Relaxed structures from a DFT study of the etch step (*Ge)Ge(OH)3 + H2O(g) + H2O(g) → *GeH + Ge(OH)4(g) + H2O(g) (H2O breaking the last Ge-Ge back bond, with a second H2O as the proton's relay; once the site has reacted with 2 H2O) on Si0.5Ge0.5(100)-(2×1), with one H on each dimer atom

They can include metastable forms and reference structures, such as a clean host or a free molecule. Learned potentials proposed many of the starting structures, and made any amorphous part.

A slab (Ge28H24OSi28), relaxed in r2SCAN+rVV10 with the first 32 atoms held:
81
Lattice="11.0667 0 0 0 11.0667 0 0 0 25" pbc="T T F"
H 3.598 0.842 6.015
H 9.121 0.841 6.005
H 4.704 1.916 6.021
H 10.257 1.954 6.036
H 0.807 3.582 6.037
H 6.372 3.599 6.016
H 1.93 4.685 6.029
H 7.483 4.721 6.046
H 9.133 6.326 6.044
H 3.584 6.371 6
H 4.724 7.489 6.036
H 10.237 7.505 6.044
H 0.831 9.102 6.049
H 6.342 9.119 6.042
H 1.928 10.234 6.016
H 7.467 10.225 6.018
Ge 2.767 0 6.959
Ge 8.3 0 6.959
Si 0 2.767 6.959
Ge 5.533 2.767 6.959
Ge 2.767 5.533 6.959
Si 8.3 5.533 6.959
Si 0 8.3 6.959
Si 5.533 8.3 6.959
Si 1.383 1.383 8.343
Ge 6.917 1.383 8.343
Si 4.15 4.15 8.343
Ge 9.683 4.15 8.343
Si 1.383 6.917 8.343
Si 6.917 6.917 8.343
Ge 4.15 9.683 8.343
Ge 9.683 9.683 8.343
Si 2.727 2.806 9.673
Si 0.05 5.512 9.703
Ge 5.533 5.534 9.722
Ge 2.753 8.278 9.742
Si 8.259 8.301 9.687
Si 5.55 11.048 9.714
Ge 11.064 0.046 9.76
Ge 8.332 2.741 9.787
Ge 4.12 1.385 10.987
Ge 9.663 6.898 10.988
Si 1.37 4.127 11.13
Si 6.933 4.163 11.061
Si 1.395 9.702 11.056
Si 9.715 1.399 11.23
Ge 4.162 6.92 11.223
Ge 6.906 9.665 11.166
Ge 5.537 2.777 12.369
Si 8.276 5.543 12.362
Ge 11.05 8.326 12.361
Si 2.767 11.058 12.356
Si 0.043 2.764 12.575
Ge 2.725 5.492 12.613
Si 5.535 8.311 12.64
Ge 8.341 11.054 12.632
Si 1.459 1.287 13.822
Ge 9.645 4.236 13.848
Si 6.984 6.845 13.845
Si 4.078 9.777 13.838
Ge 6.822 1.417 13.932
Ge 4.219 4.077 13.948
Ge 1.286 6.989 13.925
Si 9.782 9.609 13.912
Si 4.987 0.454 15.12
Ge 3.256 2.178 15.149
Ge 7.764 3.316 15.131
Si 6.049 5.093 15.111
Si 10.522 6.056 15.128
Ge 8.795 7.786 15.12
Ge 2.262 8.879 15.123
Si 0.507 10.595 15.075
H 5.339 0.036 16.507
H 5.727 5.487 16.515
H 10.858 5.658 16.528
H 0.163 11.006 16.467
H 2.826 2.523 16.583
H 8.375 8.153 16.551
H 2.662 8.535 16.566
O 8.191 2.781 16.796
H 8.557 3.501 17.319

A slab (Ge28H24OSi28), relaxed in r2SCAN+rVV10 with the first 32 atoms held:
81
Lattice="11.0667 0 0 0 11.0667 0 0 0 25" pbc="T T F"
H 3.598 0.842 6.015
H 9.121 0.841 6.005
H 4.704 1.916 6.021
H 10.257 1.954 6.036
H 0.807 3.582 6.037
H 6.372 3.599 6.016
H 1.93 4.685 6.029
H 7.483 4.721 6.046
H 9.133 6.326 6.044
H 3.584 6.371 6
H 4.724 7.489 6.036
H 10.237 7.505 6.044
H 0.831 9.102 6.049
H 6.342 9.119 6.042
H 1.928 10.234 6.016
H 7.467 10.225 6.018
Ge 2.767 0 6.959
Ge 8.3 0 6.959
Si 0 2.767 6.959
Ge 5.533 2.767 6.959
Ge 2.767 5.533 6.959
Si 8.3 5.533 6.959
Si 0 8.3 6.959
Si 5.533 8.3 6.959
Si 1.383 1.383 8.343
Ge 6.917 1.383 8.343
Si 4.15 4.15 8.343
Ge 9.683 4.15 8.343
Si 1.383 6.917 8.343
Si 6.917 6.917 8.343
Ge 4.15 9.683 8.343
Ge 9.683 9.683 8.343
Si 2.727 2.806 9.674
Si 0.049 5.512 9.702
Ge 5.533 5.534 9.723
Ge 2.754 8.278 9.741
Si 8.258 8.301 9.687
Si 5.55 11.048 9.714
Ge 11.064 0.047 9.76
Ge 8.332 2.741 9.787
Ge 4.121 1.386 10.988
Ge 9.663 6.898 10.987
Si 1.369 4.128 11.131
Si 6.935 4.164 11.062
Si 1.395 9.702 11.054
Si 9.714 1.399 11.23
Ge 4.162 6.92 11.223
Ge 6.905 9.665 11.165
Ge 5.539 2.777 12.372
Si 8.278 5.543 12.364
Ge 11.052 8.324 12.359
Si 2.768 11.057 12.354
Si 0.04 2.766 12.575
Ge 2.724 5.493 12.613
Si 5.536 8.31 12.64
Ge 8.339 11.055 12.631
Si 1.459 1.289 13.818
Si 6.986 6.845 13.846
Si 4.077 9.777 13.838
Ge 6.827 1.421 13.94
Ge 4.218 4.079 13.947
Ge 9.645 4.238 13.854
Ge 1.282 6.987 13.925
Si 9.779 9.605 13.908
Si 4.986 0.454 15.117
Ge 3.255 2.179 15.147
Ge 7.752 3.346 15.145
Si 6.039 5.101 15.117
Si 10.524 6.054 15.139
Ge 8.798 7.783 15.124
Ge 2.262 8.875 15.122
Si 0.507 10.592 15.064
H 5.335 0.037 16.505
H 5.715 5.494 16.519
H 10.87 5.66 16.535
H 0.159 11.008 16.457
H 2.824 2.522 16.581
H 8.374 8.16 16.551
H 2.657 8.539 16.568
O 8.123 3.061 16.883
H 8.804 2.391 16.998

A slab (Ge28H26O2Si28), relaxed in r2SCAN+rVV10 with the first 32 atoms held:
84
Lattice="11.0667 0 0 0 11.0667 0 0 0 25" pbc="T T F"
H 3.598 0.842 6.015
H 9.121 0.841 6.005
H 4.704 1.916 6.021
H 10.257 1.954 6.036
H 0.807 3.582 6.037
H 6.372 3.599 6.016
H 1.93 4.685 6.029
H 7.483 4.721 6.046
H 9.133 6.326 6.044
H 3.584 6.371 6
H 4.724 7.489 6.036
H 10.237 7.505 6.044
H 0.831 9.102 6.049
H 6.342 9.119 6.042
H 1.928 10.234 6.016
H 7.467 10.225 6.018
Ge 2.767 0 6.959
Ge 8.3 0 6.959
Si 0 2.767 6.959
Ge 5.533 2.767 6.959
Ge 2.767 5.533 6.959
Si 8.3 5.533 6.959
Si 0 8.3 6.959
Si 5.533 8.3 6.959
Si 1.383 1.383 8.343
Ge 6.917 1.383 8.343
Si 4.15 4.15 8.343
Ge 9.683 4.15 8.343
Si 1.383 6.917 8.343
Si 6.917 6.917 8.343
Ge 4.15 9.683 8.343
Ge 9.683 9.683 8.343
Si 2.741 2.8 9.669
Si 0.031 5.519 9.705
Ge 5.529 5.538 9.724
Ge 2.753 8.279 9.742
Si 8.266 8.286 9.684
Si 5.544 11.065 9.714
Ge 11.065 0.045 9.761
Ge 8.336 2.737 9.789
Ge 4.139 1.41 11.023
Ge 9.639 6.882 11.029
Si 1.367 4.121 11.088
Si 6.937 4.166 11.055
Si 1.394 9.701 11.058
Ge 6.913 9.668 11.122
Si 9.716 1.395 11.235
Ge 4.159 6.922 11.227
Ge 5.567 2.823 12.418
Si 8.235 5.513 12.419
Ge 11.046 8.324 12.369
Si 2.773 11.062 12.358
Si 0.072 2.766 12.549
Ge 2.698 5.47 12.578
Si 5.56 8.338 12.603
Ge 8.341 11.017 12.611
Si 1.457 1.278 13.826
Ge 9.701 4.243 13.834
Si 4.087 9.768 13.82
Ge 6.813 1.368 13.911
Si 6.958 6.881 13.86
Ge 1.289 6.975 13.91
Si 9.785 9.604 13.929
Ge 4.188 4.106 13.952
Si 4.971 0.446 15.117
Ge 3.249 2.185 15.145
Si 10.534 6.06 15.146
Ge 8.796 7.784 15.137
Ge 2.27 8.866 15.088
Si 0.522 10.579 15.081
Ge 8.393 2.704 15.18
Si 5.394 5.746 15.209
H 4.372 6.772 15.572
O 9.474 1.415 15.837
H 5.336 0.04 16.507
H 5.959 5.219 16.473
H 10.883 5.651 16.537
H 2.676 8.522 16.531
H 0.311 10.889 16.521
H 9.984 1.75 16.584
H 2.826 2.516 16.586
O 7.869 3.607 16.636
H 8.385 8.152 16.57
H 7.247 3.102 17.17

A slab (Ge28H26O2Si28), relaxed in r2SCAN+rVV10 with the first 32 atoms held:
84
Lattice="11.0667 0 0 0 11.0667 0 0 0 25" pbc="T T F"
H 3.598 0.842 6.015
H 9.121 0.841 6.005
H 4.704 1.916 6.021
H 10.257 1.954 6.036
H 0.807 3.582 6.037
H 6.372 3.599 6.016
H 1.93 4.685 6.029
H 7.483 4.721 6.046
H 9.133 6.326 6.044
H 3.584 6.371 6
H 4.724 7.489 6.036
H 10.237 7.505 6.044
H 0.831 9.102 6.049
H 6.342 9.119 6.042
H 1.928 10.234 6.016
H 7.467 10.225 6.018
Ge 2.767 0 6.959
Ge 8.3 0 6.959
Si 0 2.767 6.959
Ge 5.533 2.767 6.959
Ge 2.767 5.533 6.959
Si 8.3 5.533 6.959
Si 0 8.3 6.959
Si 5.533 8.3 6.959
Si 1.383 1.383 8.343
Ge 6.917 1.383 8.343
Si 4.15 4.15 8.343
Ge 9.683 4.15 8.343
Si 1.383 6.917 8.343
Si 6.917 6.917 8.343
Ge 4.15 9.683 8.343
Ge 9.683 9.683 8.343
Si 5.541 0.002 9.714
Si 2.744 2.801 9.67
Si 0.028 5.521 9.704
Ge 5.529 5.537 9.728
Ge 2.758 8.274 9.744
Si 8.263 8.286 9.684
Ge 11.065 0.044 9.757
Ge 8.333 2.74 9.789
Ge 4.147 1.42 11.032
Ge 9.629 6.876 11.033
Si 1.374 4.131 11.083
Si 6.935 4.165 11.065
Si 1.398 9.701 11.05
Ge 6.899 9.661 11.114
Si 9.717 1.394 11.226
Ge 4.161 6.918 11.237
Si 2.775 11.063 12.349
Ge 5.58 2.823 12.447
Si 8.23 5.509 12.436
Ge 11.053 8.316 12.355
Si 0.078 2.769 12.527
Ge 2.707 5.461 12.591
Si 5.561 8.335 12.613
Ge 8.332 11.013 12.585
Si 1.467 1.296 13.806
Ge 9.72 4.227 13.824
Si 4.08 9.776 13.823
Ge 6.842 1.35 13.926
Si 6.95 6.877 13.888
Ge 1.283 6.976 13.912
Si 9.772 9.594 13.894
Ge 4.197 4.104 13.988
Si 0.508 10.589 15.03
Si 4.979 0.442 15.121
Si 10.533 6.052 15.144
Ge 8.802 7.781 15.136
Ge 2.259 8.873 15.098
Ge 3.252 2.176 15.157
Ge 8.307 2.815 15.208
Si 5.283 5.856 15.208
H 4.211 6.901 15.153
O 7.329 4.018 16.108
H 9.645 1.24 16.339
H 0.16 11 16.428
H 5.328 0.02 16.509
H 10.879 5.646 16.536
O 9.131 2.019 16.58
H 2.809 2.489 16.595
H 8.412 8.173 16.568
H 2.636 8.561 16.554
H 5.53 5.659 16.653
H 7.157 3.72 17.008

A slab (Ge28H26O2Si28), relaxed in r2SCAN+rVV10 with the first 32 atoms held:
84
Lattice="11.0667 0 0 0 11.0667 0 0 0 25" pbc="T T F"
H 3.598 0.842 6.015
H 9.121 0.841 6.005
H 4.704 1.916 6.021
H 10.257 1.954 6.036
H 0.807 3.582 6.037
H 6.372 3.599 6.016
H 1.93 4.685 6.029
H 7.483 4.721 6.046
H 9.133 6.326 6.044
H 3.584 6.371 6
H 4.724 7.489 6.036
H 10.237 7.505 6.044
H 0.831 9.102 6.049
H 6.342 9.119 6.042
H 1.928 10.234 6.016
H 7.467 10.225 6.018
Ge 2.767 0 6.959
Ge 8.3 0 6.959
Si 0 2.767 6.959
Ge 5.533 2.767 6.959
Ge 2.767 5.533 6.959
Si 8.3 5.533 6.959
Si 0 8.3 6.959
Si 5.533 8.3 6.959
Si 1.383 1.383 8.343
Ge 6.917 1.383 8.343
Si 4.15 4.15 8.343
Ge 9.683 4.15 8.343
Si 1.383 6.917 8.343
Si 6.917 6.917 8.343
Ge 4.15 9.683 8.343
Ge 9.683 9.683 8.343
Si 2.74 2.799 9.671
Si 0.033 5.517 9.705
Ge 5.528 5.538 9.722
Ge 2.751 8.281 9.742
Si 8.266 8.287 9.684
Si 5.544 11.065 9.714
Ge 11.064 0.046 9.762
Ge 8.337 2.736 9.789
Ge 4.138 1.408 11.024
Ge 9.644 6.883 11.026
Si 1.364 4.117 11.093
Si 6.936 4.165 11.053
Si 1.395 9.704 11.059
Ge 6.916 9.671 11.122
Si 9.716 1.396 11.237
Ge 4.158 6.922 11.224
Ge 5.573 2.816 12.418
Si 8.239 5.513 12.41
Ge 11.049 8.325 12.368
Si 2.77 11.065 12.362
Si 0.066 2.764 12.56
Ge 2.696 5.473 12.576
Si 5.553 8.344 12.597
Ge 8.341 11.022 12.614
Si 1.456 1.279 13.838
Ge 9.685 4.243 13.842
Si 6.967 6.894 13.839
Si 4.086 9.771 13.822
Ge 6.818 1.372 13.924
Ge 4.18 4.092 13.942
Ge 1.289 6.975 13.911
Si 9.792 9.609 13.927
Si 4.976 0.442 15.123
Si 10.533 6.061 15.144
Ge 8.8 7.789 15.129
Ge 2.273 8.863 15.089
Si 0.525 10.578 15.092
Ge 3.252 2.179 15.156
Ge 8.411 2.681 15.223
Si 5.437 5.708 15.176
H 4.469 6.699 15.729
O 9.636 1.484 15.768
H 6.087 5.11 16.38
H 5.338 0.028 16.51
H 10.874 5.657 16.538
H 2.686 8.51 16.528
H 0.315 10.858 16.537
H 2.834 2.524 16.594
H 8.376 8.153 16.56
H 9.671 1.492 16.732
O 7.931 3.252 16.844
H 7.232 3.916 16.828

A slab (Ge28H28O3Si28), relaxed in r2SCAN+rVV10 with the first 32 atoms held:
87
Lattice="11.0667 0 0 0 11.0667 0 0 0 25" pbc="T T F"
H 3.598 0.842 6.015
H 9.121 0.841 6.005
H 4.704 1.916 6.021
H 10.257 1.954 6.036
H 0.807 3.582 6.037
H 6.372 3.599 6.016
H 1.93 4.685 6.029
H 7.483 4.721 6.046
H 9.133 6.326 6.044
H 3.584 6.371 6
H 4.724 7.489 6.036
H 10.237 7.505 6.044
H 0.831 9.102 6.049
H 6.342 9.119 6.042
H 1.928 10.234 6.016
H 7.467 10.225 6.018
Ge 2.767 0 6.959
Ge 8.3 0 6.959
Si 0 2.767 6.959
Ge 5.533 2.767 6.959
Ge 2.767 5.533 6.959
Si 8.3 5.533 6.959
Si 0 8.3 6.959
Si 5.533 8.3 6.959
Si 1.383 1.383 8.343
Ge 6.917 1.383 8.343
Si 4.15 4.15 8.343
Ge 9.683 4.15 8.343
Si 1.383 6.917 8.343
Si 6.917 6.917 8.343
Ge 4.15 9.683 8.343
Ge 9.683 9.683 8.343
Si 5.545 0.002 9.718
Si 2.752 2.795 9.693
Si 0.043 5.514 9.702
Ge 5.525 5.53 9.722
Ge 2.75 8.279 9.741
Si 8.261 8.3 9.667
Ge 11.058 0.046 9.758
Ge 8.333 2.736 9.789
Ge 9.665 6.922 10.981
Si 1.398 9.713 11.05
Ge 4.181 1.421 11.066
Si 1.354 4.104 11.113
Si 6.952 4.18 11.057
Ge 6.902 9.659 11.117
Si 9.703 1.386 11.235
Ge 4.148 6.909 11.22
Si 8.262 5.58 12.344
Si 2.76 0.008 12.355
Ge 11.057 8.331 12.363
Ge 5.631 2.844 12.49
Si 0.028 2.755 12.575
Ge 2.699 5.461 12.59
Si 5.533 8.332 12.591
Ge 8.34 10.992 12.605
Si 1.438 1.278 13.834
Ge 9.645 4.279 13.781
Si 6.971 6.899 13.812
Si 4.03 9.728 13.799
Ge 1.253 6.941 13.911
Si 9.781 9.592 13.929
Ge 6.828 1.285 13.97
Ge 4.186 4.098 13.981
H 8.53 3.545 14.539
Si 4.915 0.383 15.089
Si 10.491 6.035 15.141
Ge 8.785 7.783 15.134
Ge 2.247 8.814 15.093
Si 0.528 10.553 15.073
Ge 3.238 2.162 15.153
Si 5.586 5.604 15.2
O 9.847 2.071 15.926
Ge 8.114 1.636 16.014
H 4.75 6.519 16.029
H 6.447 4.848 16.158
H 10.848 5.617 16.527
H 2.678 8.487 16.531
H 0.264 10.886 16.502
H 5.262 11.039 16.482
H 10.298 1.576 16.623
H 2.827 2.483 16.598
H 8.352 8.137 16.56
O 8.279 0.004 16.72
H 6.963 3.376 17.043
H 7.506 10.842 17.248
O 7.308 2.521 17.325

A slab (Ge28H28O3Si28), relaxed in r2SCAN+rVV10 with the first 32 atoms held:
87
Lattice="11.0667 0 0 0 11.0667 0 0 0 25" pbc="T T F"
H 3.598 0.842 6.015
H 9.121 0.841 6.005
H 4.704 1.916 6.021
H 10.257 1.954 6.036
H 0.807 3.582 6.037
H 6.372 3.599 6.016
H 1.93 4.685 6.029
H 7.483 4.721 6.046
H 9.133 6.326 6.044
H 3.584 6.371 6
H 4.724 7.489 6.036
H 10.237 7.505 6.044
H 0.831 9.102 6.049
H 6.342 9.119 6.042
H 1.928 10.234 6.016
H 7.467 10.225 6.018
Ge 2.767 0 6.959
Ge 8.3 0 6.959
Si 0 2.767 6.959
Ge 5.533 2.767 6.959
Ge 2.767 5.533 6.959
Si 8.3 5.533 6.959
Si 0 8.3 6.959
Si 5.533 8.3 6.959
Si 1.383 1.383 8.343
Ge 6.917 1.383 8.343
Si 4.15 4.15 8.343
Ge 9.683 4.15 8.343
Si 1.383 6.917 8.343
Si 6.917 6.917 8.343
Ge 4.15 9.683 8.343
Ge 9.683 9.683 8.343
Si 2.729 2.804 9.654
Si 0.029 5.517 9.708
Ge 5.536 5.541 9.721
Ge 2.753 8.281 9.74
Si 8.267 8.278 9.708
Si 5.548 11.056 9.712
Ge 11.063 0.053 9.758
Ge 8.337 2.74 9.789
Ge 4.101 1.388 10.981
Si 1.386 9.702 11.048
Si 1.378 4.131 11.085
Si 6.92 4.149 11.059
Ge 9.628 6.84 11.065
Ge 6.933 9.691 11.148
Si 9.728 1.412 11.236
Ge 4.173 6.931 11.218
Ge 5.506 2.794 12.354
Ge 11.034 8.336 12.354
Si 2.764 11.055 12.354
Si 8.214 5.452 12.477
Ge 8.355 0.008 12.64
Si 0.102 2.767 12.551
Ge 2.71 5.489 12.567
Si 5.566 8.341 12.607
Si 1.477 1.287 13.837
Si 4.111 9.792 13.817
Ge 6.771 1.413 13.871
Ge 4.174 4.086 13.919
Ge 9.771 4.23 13.887
Si 6.963 6.882 13.872
Ge 1.33 7.028 13.877
Si 9.792 9.63 13.921
H 7.406 2.544 14.698
Si 4.99 0.465 15.114
Si 10.593 6.129 15.105
Ge 8.813 7.804 15.124
Ge 2.315 8.88 15.09
Si 0.551 10.569 15.069
Ge 3.258 2.185 15.162
Si 5.507 5.599 15.199
O 9.037 1.185 15.88
Ge 9.426 2.931 15.928
H 4.597 6.513 15.948
H 6.254 4.831 16.237
H 5.374 0.041 16.491
H 10.936 5.749 16.507
H 2.703 8.509 16.529
H 0.287 10.903 16.498
H 9.565 0.763 16.57
H 2.853 2.534 16.597
O 11.061 2.806 16.639
H 8.418 8.154 16.566
H 7.674 4.08 16.939
H 0.211 3.594 17.148
O 8.524 3.731 17.23

A slab (Ge28H28O3Si28), relaxed in r2SCAN+rVV10 with the first 32 atoms held:
87
Lattice="11.0667 0 0 0 11.0667 0 0 0 25" pbc="T T F"
H 3.598 0.842 6.015
H 9.121 0.841 6.005
H 4.704 1.916 6.021
H 10.257 1.954 6.036
H 0.807 3.582 6.037
H 6.372 3.599 6.016
H 1.93 4.685 6.029
H 7.483 4.721 6.046
H 9.133 6.326 6.044
H 3.584 6.371 6
H 4.724 7.489 6.036
H 10.237 7.505 6.044
H 0.831 9.102 6.049
H 6.342 9.119 6.042
H 1.928 10.234 6.016
H 7.467 10.225 6.018
Ge 2.767 0 6.959
Ge 8.3 0 6.959
Si 0 2.767 6.959
Ge 5.533 2.767 6.959
Ge 2.767 5.533 6.959
Si 8.3 5.533 6.959
Si 0 8.3 6.959
Si 5.533 8.3 6.959
Si 1.383 1.383 8.343
Ge 6.917 1.383 8.343
Si 4.15 4.15 8.343
Ge 9.683 4.15 8.343
Si 1.383 6.917 8.343
Si 6.917 6.917 8.343
Ge 4.15 9.683 8.343
Ge 9.683 9.683 8.343
Si 5.544 0.001 9.721
Si 2.756 2.793 9.692
Si 0.042 5.514 9.701
Ge 5.524 5.531 9.721
Ge 2.751 8.28 9.74
Si 8.26 8.301 9.669
Ge 11.059 0.045 9.757
Ge 8.333 2.735 9.788
Ge 9.665 6.924 10.981
Ge 4.182 1.42 11.071
Si 1.359 4.106 11.106
Si 6.948 4.177 11.055
Si 1.397 9.712 11.05
Ge 6.901 9.658 11.123
Si 9.701 1.381 11.233
Ge 4.15 6.912 11.22
Si 8.25 5.587 12.338
Si 2.757 0.007 12.358
Ge 11.053 8.336 12.365
Ge 5.63 2.849 12.496
Si 0.035 2.75 12.559
Ge 2.701 5.463 12.585
Si 5.532 8.33 12.6
Ge 8.338 10.992 12.613
Ge 9.65 4.282 13.746
Si 1.432 1.277 13.837
Si 6.962 6.889 13.825
Si 4.029 9.731 13.805
Ge 1.262 6.948 13.904
Si 9.781 9.592 13.937
Ge 6.826 1.29 13.978
Ge 4.186 4.11 13.981
H 8.569 3.524 14.527
Si 4.91 0.387 15.096
Ge 3.235 2.17 15.143
Si 10.494 6.036 15.118
Ge 8.783 7.777 15.132
Ge 2.243 8.821 15.098
Si 0.521 10.559 15.089
Si 5.606 5.573 15.225
Ge 8.124 1.616 16.03
H 6.462 4.766 16.14
H 4.776 6.488 16.062
O 9.851 2.04 16.169
H 9.945 2.956 16.457
H 10.844 5.592 16.501
H 2.673 8.484 16.534
H 0.247 10.895 16.511
O 8.179 10.958 16.497
H 5.252 11.065 16.495
H 2.825 2.492 16.59
H 8.37 8.109 16.569
H 8.849 10.82 17.176
H 6.486 2.65 17.327
O 7.447 2.608 17.343

A slab (Ge28H28O3Si28), relaxed in r2SCAN+rVV10 with the first 32 atoms held:
87
Lattice="11.0667 0 0 0 11.0667 0 0 0 27.5" pbc="T T F"
H 3.598 0.842 6.015
H 9.121 0.841 6.005
H 4.704 1.916 6.021
H 10.257 1.954 6.036
H 0.807 3.582 6.037
H 6.372 3.599 6.017
H 1.93 4.685 6.029
H 7.483 4.721 6.046
H 9.133 6.326 6.044
H 3.584 6.371 6
H 4.724 7.489 6.036
H 10.237 7.505 6.044
H 0.831 9.102 6.049
H 6.342 9.119 6.042
H 1.928 10.234 6.017
H 7.467 10.225 6.018
Ge 2.767 0 6.959
Ge 8.3 0 6.959
Si 0 2.767 6.959
Ge 5.533 2.767 6.959
Ge 2.767 5.533 6.959
Si 8.3 5.533 6.959
Si 0 8.3 6.959
Si 5.533 8.3 6.959
Si 1.383 1.383 8.343
Ge 6.917 1.383 8.343
Si 4.15 4.15 8.343
Ge 9.683 4.15 8.343
Si 1.383 6.917 8.343
Si 6.917 6.917 8.343
Ge 4.15 9.683 8.343
Ge 9.683 9.683 8.343
Si 5.544 0.001 9.718
Si 2.752 2.795 9.693
Si 0.043 5.513 9.702
Ge 5.525 5.53 9.722
Ge 2.75 8.279 9.74
Si 8.261 8.3 9.667
Ge 11.058 0.046 9.758
Ge 8.333 2.736 9.788
Ge 9.665 6.922 10.981
Si 1.397 9.713 11.05
Ge 4.181 1.421 11.066
Si 1.353 4.104 11.113
Si 6.952 4.18 11.057
Ge 6.902 9.659 11.117
Si 9.703 1.386 11.235
Ge 4.149 6.909 11.219
Si 8.263 5.58 12.344
Si 2.76 0.008 12.354
Ge 11.057 8.331 12.364
Ge 5.63 2.845 12.49
Si 0.028 2.754 12.574
Ge 2.699 5.462 12.59
Si 5.533 8.332 12.591
Ge 8.34 10.992 12.605
Si 1.438 1.278 13.834
Ge 9.645 4.279 13.781
Si 6.972 6.899 13.812
Si 4.031 9.728 13.799
Ge 1.254 6.942 13.911
Si 9.782 9.591 13.93
Ge 6.828 1.286 13.968
Ge 4.186 4.099 13.982
H 8.531 3.546 14.541
Si 4.915 0.383 15.088
Si 10.492 6.035 15.141
Ge 8.785 7.783 15.133
Ge 2.248 8.814 15.093
Si 0.528 10.553 15.073
Ge 3.239 2.163 15.153
Si 5.588 5.603 15.201
O 9.849 2.063 15.923
Ge 8.116 1.633 16.012
H 4.754 6.518 16.033
H 6.45 4.845 16.156
H 10.848 5.619 16.527
H 2.679 8.487 16.531
H 0.266 10.884 16.503
H 5.262 11.039 16.482
H 10.3 1.574 16.624
H 2.829 2.482 16.599
H 8.353 8.136 16.56
O 8.278 11.065 16.714
H 6.977 3.374 17.054
H 7.501 10.83 17.231
O 7.316 2.515 17.329

A slab (Ge28H32O5Si28), relaxed in r2SCAN+rVV10 with the first 32 atoms held:
93
Lattice="11.0667 0 0 0 11.0667 0 0 0 27.5" pbc="T T F"
H 3.598 0.842 6.015
H 9.121 0.841 6.005
H 4.704 1.916 6.021
H 10.257 1.954 6.036
H 0.807 3.582 6.037
H 6.372 3.599 6.017
H 1.93 4.685 6.029
H 7.483 4.721 6.046
H 9.133 6.326 6.044
H 3.584 6.371 6
H 4.724 7.489 6.036
H 10.237 7.505 6.044
H 0.831 9.102 6.049
H 6.342 9.119 6.042
H 1.928 10.234 6.017
H 7.467 10.225 6.018
Ge 2.767 0 6.959
Ge 8.3 0 6.959
Si 0 2.767 6.959
Ge 5.533 2.767 6.959
Ge 2.767 5.533 6.959
Si 8.3 5.533 6.959
Si 0 8.3 6.959
Si 5.533 8.3 6.959
Si 1.383 1.383 8.343
Ge 6.917 1.383 8.343
Si 4.15 4.15 8.343
Ge 9.683 4.15 8.343
Si 1.383 6.917 8.343
Si 6.917 6.917 8.343
Ge 4.15 9.683 8.343
Ge 9.683 9.683 8.343
Si 5.545 0.002 9.719
Si 2.753 2.795 9.694
Si 0.043 5.514 9.703
Ge 5.525 5.529 9.721
Ge 2.75 8.279 9.741
Si 8.262 8.299 9.667
Ge 11.057 0.047 9.757
Ge 8.333 2.736 9.789
Ge 9.666 6.924 10.982
Si 1.395 9.712 11.048
Ge 4.184 1.423 11.068
Si 1.354 4.105 11.114
Si 6.953 4.182 11.058
Ge 6.903 9.657 11.115
Si 9.703 1.385 11.234
Ge 4.149 6.908 11.219
Si 2.759 0.007 12.349
Si 8.262 5.583 12.344
Ge 11.057 8.332 12.366
Ge 5.636 2.846 12.494
Si 0.026 2.756 12.575
Ge 2.699 5.462 12.592
Si 5.533 8.33 12.588
Ge 8.341 10.989 12.603
Si 1.437 1.277 13.83
Ge 9.639 4.278 13.783
Si 6.973 6.903 13.814
Si 4.026 9.724 13.79
Ge 1.251 6.941 13.913
Si 9.781 9.591 13.934
Ge 6.833 1.28 13.97
Ge 4.192 4.104 13.984
H 8.52 3.542 14.533
Si 4.919 0.371 15.075
Ge 3.248 2.155 15.141
Si 10.486 6.035 15.142
Ge 8.782 7.787 15.142
Ge 2.25 8.813 15.094
Si 0.531 10.552 15.072
Si 5.585 5.614 15.205
Ge 8.124 1.576 16.022
O 9.832 2.106 15.954
H 4.746 6.532 16.028
H 6.439 4.859 16.17
H 10.845 5.617 16.527
H 2.685 8.492 16.532
H 0.271 10.898 16.499
H 5.261 11.025 16.463
H 10.307 1.577 16.608
H 2.839 2.466 16.595
H 8.345 8.141 16.565
O 8.314 11.041 16.722
H 7.174 3.457 17.038
O 7.287 2.535 17.301
H 7.609 10.744 17.347
H 5.946 1.975 18.325
H 4.447 1.624 18.411
O 6.489 10.189 18.541
H 5.965 10.992 18.768
O 5.279 1.523 18.882
H 6.938 9.94 19.353
